Relaxed structures: CrIr8

In CrIr8, one Ir atom in 24 (next to 1 Cr and 11 Ir) was replaced by Cu, Zn or Au. All runs used one cell of 27 atoms, in which the atoms and the lattice relaxed.

Cu substituting for Ir (next to 1 Cr and 11 Ir) in CrIr8 (I4/mmm), 1 in 24, relaxed in r2SCAN:
{"group": "Imm2", "cell": {"a": 8.092, "b": 11.409, "c": 8.096}, "sites": [["Cr", "2a", 0, 0, 0.0105], ["Cr", "4d", 0, 0.3337, 0.0001], ["Cu", "2a", 0, 0, 0.6682], ["Ir", "2a", 0, 0, 0.3292], ["Ir", "4c", 0.1605, 0.5, 0.1612], ["Ir", "4c", 0.1621, 0.5, 0.8387], ["Ir", "4c", 0.1712, 0.5, 0.4994], ["Ir", "4d", 0, 0.3318, 0.6699], ["Ir", "4d", 0, 0.334, 0.3295], ["Ir", "8e", 0.1617, 0.1667, 0.1621], ["Ir", "8e", 0.1623, 0.1667, 0.8377], ["Ir", "8e", 0.1713, 0.1676, 0.4989]]}

Cu substituting for Ir (next to 1 Cr and 11 Ir) in CrIr8 (I4/mmm), 1 in 24, relaxed in PBEsol:
{"group": "Imm2", "cell": {"a": 8.06, "b": 11.37, "c": 8.063}, "sites": [["Cr", "2a", 0, 0, 0.0095], ["Cr", "4d", 0, 0.3335, 0.0001], ["Cu", "2a", 0, 0, 0.6684], ["Ir", "2a", 0, 0, 0.3295], ["Ir", "4c", 0.1609, 0.5, 0.1614], ["Ir", "4c", 0.1626, 0.5, 0.8382], ["Ir", "4c", 0.1711, 0.5, 0.4993], ["Ir", "4d", 0, 0.3319, 0.6699], ["Ir", "4d", 0, 0.3339, 0.3295], ["Ir", "8e", 0.162, 0.1667, 0.1624], ["Ir", "8e", 0.1625, 0.1667, 0.8375], ["Ir", "8e", 0.1713, 0.1675, 0.4991]]}

Zn substituting for Ir (next to 1 Cr and 11 Ir) in CrIr8 (I4/mmm), 1 in 24, relaxed in r2SCAN:
{"group": "Imm2", "cell": {"a": 8.104, "b": 11.429, "c": 8.103}, "sites": [["Cr", "2a", 0, 0, 0.9873], ["Cr", "4d", 0, 0.3333, 0.9998], ["Ir", "2a", 0, 0, 0.6715], ["Ir", "4c", 0.1597, 0.5, 0.8386], ["Ir", "4c", 0.1622, 0.5, 0.161], ["Ir", "4c", 0.1712, 0.5, 0.5007], ["Ir", "4d", 0, 0.3315, 0.3299], ["Ir", "4d", 0, 0.3338, 0.6706], ["Ir", "8e", 0.1616, 0.1667, 0.838], ["Ir", "8e", 0.1625, 0.1668, 0.1624], ["Ir", "8e", 0.1719, 0.168, 0.5013], ["Zn", "2a", 0, 0, 0.3332]]}

Zn substituting for Ir (next to 1 Cr and 11 Ir) in CrIr8 (I4/mmm), 1 in 24, relaxed in PBEsol:
{"group": "Imm2", "cell": {"a": 8.071, "b": 11.391, "c": 8.07}, "sites": [["Cr", "2a", 0, 0, 0.9883], ["Cr", "4d", 0, 0.3332, 0.9998], ["Ir", "2a", 0, 0, 0.6713], ["Ir", "4c", 0.16, 0.5, 0.8384], ["Ir", "4c", 0.1626, 0.5, 0.1615], ["Ir", "4c", 0.1711, 0.5, 0.5008], ["Ir", "4d", 0, 0.3317, 0.33], ["Ir", "4d", 0, 0.3337, 0.6705], ["Ir", "8e", 0.1619, 0.1667, 0.8377], ["Ir", "8e", 0.1628, 0.1669, 0.1626], ["Ir", "8e", 0.1719, 0.1679, 0.5011], ["Zn", "2a", 0, 0, 0.3328]]}

Au substituting for Ir (next to 1 Cr and 11 Ir) in CrIr8 (I4/mmm), 1 in 24, relaxed in r2SCAN:
{"group": "Imm2", "cell": {"a": 8.12, "b": 11.461, "c": 8.129}, "sites": [["Au", "2a", 0, 0, 0.6711], ["Cr", "2a", 0, 0, 0.0131], ["Cr", "4d", 0, 0.3346, 0.9986], ["Ir", "2a", 0, 0, 0.3247], ["Ir", "4c", 0.158, 0.5, 0.1607], ["Ir", "4c", 0.1616, 0.5, 0.8383], ["Ir", "4c", 0.1716, 0.5, 0.4986], ["Ir", "4d", 0, 0.3326, 0.6692], ["Ir", "4d", 0, 0.3341, 0.3299], ["Ir", "8e", 0.1618, 0.1665, 0.1622], ["Ir", "8e", 0.1638, 0.1702, 0.8401], ["Ir", "8e", 0.1729, 0.1685, 0.4978]]}

Au substituting for Ir (next to 1 Cr and 11 Ir) in CrIr8 (I4/mmm), 1 in 24, relaxed in PBEsol:
{"group": "Imm2", "cell": {"a": 8.088, "b": 11.421, "c": 8.095}, "sites": [["Au", "2a", 0, 0, 0.6709], ["Cr", "2a", 0, 0, 0.0118], ["Cr", "4d", 0, 0.3343, 0.999], ["Ir", "2a", 0, 0, 0.325], ["Ir", "4c", 0.1584, 0.5, 0.161], ["Ir", "4c", 0.1621, 0.5, 0.8379], ["Ir", "4c", 0.1713, 0.5, 0.4987], ["Ir", "4d", 0, 0.3326, 0.6692], ["Ir", "4d", 0, 0.334, 0.3299], ["Ir", "8e", 0.1621, 0.1665, 0.1625], ["Ir", "8e", 0.1641, 0.1699, 0.8397], ["Ir", "8e", 0.1728, 0.1685, 0.4979]]}
